Relaxed surfaces of Fe3Ga2 (R-3m)

Miller indices refer to the conventional cell with roughly a = 5.0 Å, c = 18.7 Å. A slab's termination, or an adsorbate's site, needn't be the most stable one. Unless it was free, the lattice is the bulk crystal's, which may come from another functional.

A (01-12) slab (18 Fe and 12 Ga atoms, net moment 43.2 μB), relaxed in r2SCAN:
30
Lattice="5.0023 0 0 0 6.9516 0 0 0 24.3234" pbc="T T F"
Ga 0 1.732 6.672
Fe 2.501 1.697 6.839
Fe 1.313 3.678 7.547
Fe 3.689 3.678 7.547
Ga 2.501 5.939 7.701
Fe 1.226 0.892 8.726
Fe 3.776 0.892 8.726
Ga 0 5.51 8.749
Fe 0 2.945 9.517
Ga 2.501 3.067 9.633
Fe 0 0.138 10.747
Ga 2.501 6.949 10.708
Ga 0 4.526 11.52
Fe 1.217 2.169 11.551
Fe 3.785 2.169 11.551
Ga 2.501 3.978 12.803
Fe 1.284 6.335 12.772
Fe 3.718 6.335 12.772
Fe 2.501 1.415 13.576
Ga 0 1.555 13.616
Ga 0 5.437 14.691
Fe 2.501 5.559 14.806
Fe 1.275 0.66 15.597
Fe 3.727 0.66 15.597
Ga 2.501 2.994 15.575
Ga 0 2.565 16.622
Fe 1.188 4.826 16.776
Fe 3.814 4.826 16.776
Fe 0 6.807 17.484
Ga 2.501 6.772 17.651
